Relaxed structures: I-42d CuBS2(101) on Pbca HfO2(010)

2 cells of CuBS2(101) on 2 of HfO2(010), with [010] along [100]; the film is strained by +1.3% and +1.3% in the plane and −1.0% along its normal. The learned potential PET-MAD placed the film on the substrate, for up to three pairs of terminations. DFT then relaxed up to 6 Å on each side of the interface, with the rest of the substrate held and the rest of the film rigid, and the same atoms of each slab alone.

The interface (20 B, 20 Cu, 32 Hf, 64 O and 40 S atoms), relaxed in r2SCAN+rVV10:
176
Lattice="5.037 0 0 0 10.4276 0 0 0 56" pbc="T T F"
O 2.057 3.417 7.545
O 4.573 4.408 7.548
O 2.057 8.63 7.545
O 4.573 9.621 7.548
Hf 3.691 2.945 8.553
Hf 1.172 4.876 8.552
Hf 3.691 8.159 8.553
Hf 1.172 10.09 8.552
O 2.486 1.197 9.36
O 5.004 1.41 9.361
O 2.486 6.411 9.36
O 5.004 6.624 9.361
O 0.038 3.901 9.974
O 2.557 3.92 9.973
O 0.038 9.114 9.974
O 2.557 9.134 9.973
Hf 3.79 0.231 10.808
Hf 1.271 2.375 10.809
Hf 3.79 5.445 10.808
Hf 1.271 7.589 10.809
O 0.634 0.657 11.751
O 3.152 1.951 11.753
O 0.634 5.871 11.751
O 3.152 7.165 11.753
O 0.655 3.249 12.567
O 3.173 4.573 12.567
O 0.655 8.463 12.567
O 3.173 9.787 12.567
Hf 3.807 2.79 13.508
Hf 1.288 5.031 13.508
Hf 3.807 8.004 13.508
Hf 1.288 10.245 13.508
O 5.025 1.242 14.422
O 2.506 1.365 14.422
O 5.025 6.456 14.422
O 2.506 6.578 14.422
O 2.531 3.849 14.891
O 0.012 3.972 14.891
O 2.531 9.063 14.891
O 0.012 9.185 14.891
Hf 3.749 0.183 15.805
Hf 1.23 2.424 15.805
Hf 3.749 5.397 15.805
Hf 1.23 7.638 15.805
O 1.856 0.645 16.738
O 4.375 1.962 16.738
O 1.856 5.859 16.738
O 4.375 7.176 16.738
O 1.856 3.252 17.558
O 4.375 4.569 17.558
O 1.856 8.466 17.558
O 4.375 9.783 17.558
Hf 3.749 2.79 18.492
Hf 1.23 5.031 18.492
Hf 3.749 8.004 18.492
Hf 1.23 10.245 18.492
O 2.531 1.242 19.406
O 0.012 1.365 19.406
O 2.531 6.456 19.406
O 0.012 6.578 19.406
O 5.025 3.849 19.874
O 2.506 3.972 19.874
O 5.025 9.063 19.874
O 2.506 9.185 19.874
Hf 3.807 0.183 20.788
Hf 1.288 2.424 20.788
Hf 3.807 5.397 20.788
Hf 1.288 7.638 20.788
O 0.632 0.663 21.733
O 3.17 1.966 21.737
O 0.693 5.83 21.685
O 3.17 7.157 21.758
O 0.636 8.467 22.509
O 3.166 9.761 22.533
O 0.641 3.252 22.56
O 3.199 4.571 22.555
Hf 3.798 2.8 23.497
Hf 1.312 5.01 23.467
Hf 3.827 7.995 23.504
Hf 1.252 10.22 23.454
O 2.436 1.286 24.306
O 0.059 6.458 24.25
O 4.988 1.329 24.464
O 2.533 6.54 24.495
O 2.539 3.844 24.884
O 2.531 9.081 24.871
O 0.041 9.198 24.855
O 0.058 3.987 24.971
Hf 3.666 0.219 25.721
Hf 1.295 2.382 25.836
Hf 3.853 5.481 25.756
Hf 1.281 7.644 25.869
O 4.597 7.131 26.509
O 2.916 1.733 26.66
O 0.227 0.799 26.881
O 2.206 6.177 27.062
S 1.848 9.518 27.944
S 3.999 4.415 28.091
B 0.499 0.63 28.25
B 2.749 5.973 28.387
S 1.319 2.434 28.731
S 3.858 7.462 29.021
B 0.32 3.952 29.423
B 2.97 9.032 29.423
S 4.202 0.178 29.623
S 1.542 5.413 29.781
Cu 2.876 1.923 30.34
Cu 0.415 7.179 30.551
S 4.357 3.525 31.02
S 1.873 8.804 31.031
Cu 2.882 5.137 31.594
Cu 0.343 10.395 31.555
S 1.618 1.695 32.273
S 4.115 6.884 32.336
B 0.343 3.146 32.628
B 2.857 8.364 32.641
S 1.321 4.755 33.173
S 3.84 9.969 33.173
B 2.86 1.149 33.712
B 0.342 6.363 33.712
S 4.122 2.615 34.032
S 1.603 7.829 34.032
Cu 2.882 4.364 34.77
Cu 0.363 9.578 34.77
S 1.862 0.758 35.33
S 4.381 5.971 35.33
Cu 0.361 2.367 35.889
Cu 2.879 7.581 35.889
S 1.603 4.114 36.626
S 4.122 9.327 36.626
B 2.859 0.365 36.95
B 0.341 5.579 36.95
S 3.84 1.976 37.486
S 1.321 7.19 37.486
B 2.86 3.584 38.026
B 0.342 8.798 38.026
S 4.122 5.05 38.345
S 1.603 10.264 38.345
Cu 0.363 1.585 39.084
Cu 2.882 6.799 39.084
S 1.862 3.193 39.644
S 4.381 8.406 39.644
Cu 0.361 4.802 40.202
Cu 2.879 10.016 40.202
S 4.122 1.335 40.939
S 1.603 6.548 40.939
B 2.859 2.8 41.264
B 0.341 8.014 41.264
S 3.84 4.411 41.8
S 1.321 9.625 41.8
B 0.342 0.805 42.339
B 2.86 6.019 42.339
S 1.603 2.271 42.658
S 4.122 7.485 42.658
Cu 0.363 4.021 43.397
Cu 2.882 9.234 43.397
S 4.393 0.402 43.955
S 1.874 5.616 43.955
Cu 2.864 1.977 44.511
Cu 0.345 7.191 44.511
S 4.109 3.728 45.242
S 1.59 8.942 45.242
B 2.869 5.202 45.57
B 0.351 10.416 45.57
S 1.326 1.592 46.121
S 3.844 6.806 46.121
B 0.291 3.186 46.678
B 2.809 8.4 46.678
S 1.54 4.709 46.936
S 4.059 9.923 46.936
Cu 3.115 1.453 47.435
Cu 0.596 6.666 47.435
Cu 2.944 3.865 48.267
Cu 0.426 9.079 48.267
S 4.698 2.735 48.425
S 2.18 7.949 48.425

The strained slab of I-42d CuBS2(101) alone (20 B, 20 Cu and 40 S atoms), relaxed in r2SCAN+rVV10:
80
Lattice="5.037 0 0 0 10.4276 0 0 0 33.6" pbc="T T F"
S 4.061 4.5 6.64
S 1.542 9.714 6.639
S 1.271 2.348 7.266
S 3.789 7.562 7.267
B 0.575 0.621 7.475
B 3.094 5.835 7.475
B 0.27 3.866 7.924
B 2.788 9.08 7.923
S 4.005 0.258 8.271
S 1.487 5.471 8.271
Cu 2.779 2.003 8.95
Cu 0.261 7.217 8.95
S 4.343 3.54 9.568
S 1.825 8.754 9.568
Cu 2.824 5.177 10.05
Cu 0.305 10.39 10.05
S 1.564 1.693 10.842
S 4.083 6.907 10.842
B 0.298 3.148 11.172
B 2.817 8.361 11.172
S 1.287 4.762 11.706
S 3.806 9.976 11.706
B 2.826 1.156 12.245
B 0.307 6.37 12.245
S 4.088 2.623 12.565
S 1.569 7.836 12.565
Cu 2.847 4.372 13.303
Cu 0.329 9.586 13.303
S 1.828 0.765 13.863
S 4.346 5.979 13.863
Cu 0.327 2.375 14.422
Cu 2.845 7.588 14.422
S 1.569 4.121 15.159
S 4.088 9.335 15.159
B 2.825 0.372 15.483
B 0.307 5.586 15.483
S 3.806 1.984 16.019
S 1.287 7.197 16.019
B 2.826 3.591 16.559
B 0.307 8.805 16.559
S 4.088 5.058 16.878
S 1.569 10.271 16.878
Cu 0.329 1.593 17.617
Cu 2.847 6.807 17.617
S 1.828 3.2 18.177
S 4.346 8.414 18.177
Cu 0.327 4.81 18.735
Cu 2.845 10.023 18.735
S 4.088 1.342 19.472
S 1.569 6.556 19.472
B 2.825 2.808 19.797
B 0.307 8.021 19.797
S 3.806 4.419 20.333
S 1.287 9.632 20.333
B 0.307 0.813 20.872
B 2.826 6.027 20.872
S 1.569 2.279 21.191
S 4.088 7.492 21.191
Cu 0.329 4.028 21.93
Cu 2.847 9.242 21.93
S 4.359 0.409 22.488
S 1.84 5.623 22.488
Cu 2.83 1.985 23.044
Cu 0.311 7.198 23.044
S 4.075 3.736 23.775
S 1.556 8.95 23.775
B 2.835 5.21 24.103
B 0.317 10.424 24.103
S 1.292 1.6 24.654
S 3.81 6.813 24.654
B 0.257 3.194 25.211
B 2.775 8.408 25.211
S 1.506 4.717 25.469
S 4.024 9.93 25.469
Cu 3.081 1.46 25.968
Cu 0.562 6.674 25.968
Cu 2.91 3.872 26.8
Cu 0.391 9.086 26.8
S 4.664 2.743 26.958
S 2.145 7.957 26.958

The interface (20 B, 20 Cu, 32 Hf, 64 O and 40 S atoms), relaxed in r2SCAN+rVV10:
176
Lattice="5.037 0 0 0 10.4276 0 0 0 56" pbc="T T F"
O 2.057 3.417 7.532
O 4.573 4.408 7.535
O 2.057 8.63 7.532
O 4.573 9.621 7.535
Hf 3.691 2.945 8.541
Hf 1.172 4.876 8.54
Hf 3.691 8.159 8.541
Hf 1.172 10.09 8.54
O 2.486 1.197 9.348
O 5.004 1.41 9.349
O 2.486 6.411 9.348
O 5.004 6.624 9.349
O 0.038 3.901 9.961
O 2.557 3.92 9.961
O 0.038 9.114 9.961
O 2.557 9.134 9.961
Hf 3.79 0.231 10.796
Hf 1.271 2.375 10.796
Hf 3.79 5.445 10.796
Hf 1.271 7.589 10.796
O 0.634 0.657 11.739
O 3.152 1.951 11.74
O 0.634 5.871 11.739
O 3.152 7.165 11.74
O 0.655 3.249 12.555
O 3.173 4.573 12.554
O 0.655 8.463 12.555
O 3.173 9.787 12.554
Hf 3.807 2.79 13.496
Hf 1.288 5.031 13.496
Hf 3.807 8.004 13.496
Hf 1.288 10.245 13.496
O 5.025 1.242 14.409
O 2.506 1.365 14.409
O 5.025 6.456 14.409
O 2.506 6.578 14.409
O 2.531 3.849 14.878
O 0.012 3.972 14.878
O 2.531 9.063 14.878
O 0.012 9.185 14.878
Hf 3.749 0.183 15.792
Hf 1.23 2.424 15.792
Hf 3.749 5.397 15.792
Hf 1.23 7.638 15.792
O 1.856 0.645 16.726
O 4.375 1.962 16.726
O 1.856 5.859 16.726
O 4.375 7.176 16.726
O 1.856 3.252 17.546
O 4.375 4.569 17.546
O 1.856 8.466 17.546
O 4.375 9.783 17.546
Hf 3.749 2.79 18.479
Hf 1.23 5.031 18.479
Hf 3.749 8.004 18.479
Hf 1.23 10.245 18.479
O 2.531 1.242 19.393
O 0.012 1.365 19.393
O 2.531 6.456 19.393
O 0.012 6.578 19.393
O 5.025 3.849 19.862
O 2.506 3.972 19.862
O 5.025 9.063 19.862
O 2.506 9.185 19.862
Hf 3.807 0.183 20.776
Hf 1.288 2.424 20.776
Hf 3.807 5.397 20.776
Hf 1.288 7.638 20.776
O 0.638 0.649 21.722
O 3.158 1.953 21.726
O 0.673 5.85 21.706
O 3.195 7.182 21.713
O 0.632 3.255 22.538
O 3.165 4.561 22.513
O 0.665 8.461 22.52
O 3.161 9.767 22.532
Hf 3.753 2.819 23.485
Hf 1.305 4.994 23.466
Hf 3.839 8.031 23.467
Hf 1.264 10.237 23.462
O 0.099 6.475 24.348
O 2.423 1.297 24.352
O 4.943 1.326 24.382
O 2.624 6.536 24.358
O 0.033 9.21 24.838
O 2.515 3.867 24.878
O 5.027 3.974 24.909
O 2.55 9.078 24.921
Hf 1.311 7.565 25.705
Hf 3.735 0.268 25.788
Hf 1.176 2.365 25.777
Hf 3.824 5.51 25.821
O 2.819 1.769 26.726
O 4.612 7.165 26.659
O 0.275 0.893 26.827
O 2.152 6.064 26.798
S 4.962 4.049 27.988
Cu 0.327 8.247 28.1
Cu 3.096 3.044 28.164
S 2.185 9.321 28.176
Cu 2.65 5.836 28.666
Cu 0.497 0.442 28.782
S 1.682 2.271 29.641
S 4.115 7.412 29.688
B 0.435 3.76 29.888
B 2.903 8.935 29.93
S 3.951 0.154 30.369
S 1.407 5.377 30.435
B 2.976 1.75 30.993
B 0.411 6.957 31.027
S 4.208 3.249 31.289
S 1.648 8.455 31.332
Cu 2.938 4.961 32.047
Cu 0.402 10.207 32.033
S 1.968 1.333 32.599
S 4.461 6.538 32.629
Cu 0.441 2.929 33.165
Cu 2.96 8.143 33.165
S 1.684 4.675 33.902
S 4.202 9.889 33.902
B 2.94 0.927 34.227
B 0.421 6.141 34.227
S 3.92 2.538 34.763
S 1.402 7.752 34.763
B 2.941 4.146 35.302
B 0.422 9.36 35.302
S 1.684 0.398 35.621
S 4.202 5.612 35.621
Cu 0.444 2.147 36.36
Cu 2.962 7.361 36.36
S 1.943 3.755 36.92
S 4.461 8.968 36.92
Cu 2.96 0.15 37.478
Cu 0.441 5.364 37.478
S 4.202 1.897 38.215
S 1.684 7.11 38.215
B 2.94 3.362 38.54
B 0.421 8.576 38.54
S 3.92 4.973 39.076
S 1.402 10.187 39.076
B 0.422 1.367 39.615
B 2.941 6.581 39.615
S 1.684 2.833 39.934
S 4.202 8.047 39.934
Cu 0.444 4.582 40.673
Cu 2.962 9.796 40.673
S 4.461 0.976 41.233
S 1.943 6.189 41.233
Cu 2.96 2.585 41.792
Cu 0.441 7.799 41.792
S 4.202 4.332 42.529
S 1.684 9.545 42.529
B 0.421 0.583 42.853
B 2.94 5.797 42.853
S 1.402 2.194 43.389
S 3.92 7.408 43.389
B 0.418 3.807 43.917
B 2.937 9.021 43.917
S 4.195 0.049 44.243
S 1.676 5.262 44.243
Cu 2.959 1.787 45.033
Cu 0.441 7.001 45.033
S 4.465 3.424 45.525
S 1.947 8.637 45.525
Cu 2.89 4.945 46.129
Cu 0.372 10.159 46.129
S 1.601 1.48 46.827
S 4.119 6.694 46.827
B 0.384 3.094 47.167
B 2.902 8.308 47.167
B 3.204 1.121 47.633
B 0.685 6.334 47.633
S 1.385 4.613 47.837
S 3.904 9.826 47.837
S 4.162 2.478 48.451
S 1.644 7.692 48.451

The strained slab of I-42d CuBS2(101) alone (20 B, 20 Cu and 40 S atoms), relaxed in r2SCAN+rVV10:
80
Lattice="5.037 0 0 0 10.4276 0 0 0 33.6" pbc="T T F"
S 4.728 4.232 6.642
S 2.209 9.445 6.642
Cu 2.967 3.111 6.782
Cu 0.448 8.325 6.782
Cu 0.605 0.318 7.62
Cu 3.124 5.531 7.62
S 1.573 2.274 8.127
S 4.091 7.488 8.127
B 0.309 3.788 8.391
B 2.827 9.001 8.391
S 3.871 0.172 8.936
S 1.353 5.386 8.936
B 2.906 1.773 9.502
B 0.388 6.987 9.502
S 4.143 3.244 9.835
S 1.625 8.458 9.835
Cu 2.887 4.992 10.543
Cu 0.369 10.205 10.543
S 1.9 1.351 11.114
S 4.419 6.565 11.114
Cu 0.394 2.948 11.672
Cu 2.912 8.162 11.672
S 1.636 4.695 12.409
S 4.155 9.909 12.409
B 2.892 0.946 12.734
B 0.374 6.16 12.734
S 3.873 2.557 13.27
S 1.354 7.771 13.27
B 2.893 4.165 13.809
B 0.374 9.379 13.809
S 1.636 0.417 14.128
S 4.155 5.631 14.128
Cu 0.396 2.167 14.867
Cu 2.915 7.38 14.867
S 1.895 3.774 15.427
S 4.414 8.988 15.427
Cu 2.912 0.17 15.985
Cu 0.394 5.383 15.985
S 4.155 1.916 16.723
S 1.636 7.13 16.723
B 2.892 3.381 17.047
B 0.374 8.595 17.047
S 3.873 4.992 17.583
S 1.354 10.206 17.583
B 0.374 1.386 18.122
B 2.893 6.6 18.122
S 1.636 2.852 18.442
S 4.155 8.066 18.442
Cu 0.396 4.602 19.18
Cu 2.915 9.816 19.18
S 4.414 0.995 19.74
S 1.895 6.209 19.74
Cu 2.912 2.604 20.299
Cu 0.394 7.818 20.299
S 4.155 4.351 21.036
S 1.636 9.565 21.036
B 0.374 0.602 21.36
B 2.892 5.816 21.36
S 1.354 2.213 21.896
S 3.873 7.427 21.896
B 0.371 3.826 22.424
B 2.889 9.04 22.424
S 4.147 0.068 22.75
S 1.629 5.282 22.75
Cu 2.912 1.806 23.54
Cu 0.393 7.02 23.54
S 4.418 3.443 24.032
S 1.9 8.657 24.032
Cu 2.843 4.965 24.636
Cu 0.324 10.179 24.636
S 1.553 1.5 25.334
S 4.072 6.713 25.334
B 0.336 3.114 25.674
B 2.855 8.327 25.674
B 3.156 1.14 26.14
B 0.638 6.354 26.14
S 1.338 4.632 26.344
S 3.856 9.846 26.344
S 4.114 2.497 26.958
S 1.596 7.711 26.958
